Relaxed crystal structures

Pr9In3N2 (P-3m1), relaxed in r2SCAN:
{"group": "P-3m1", "cell": {"a": 7.197, "c": 8.812}, "sites": [["Pr", "3e", 0.5, 0, 0], ["Pr", "6i", 0.1705, 0.8295, 0.329], ["In", "1a", 0, 0, 0], ["In", "2d", "1/3", "2/3", 0.6666], ["N", "2d", "1/3", "2/3", 0.169]]}
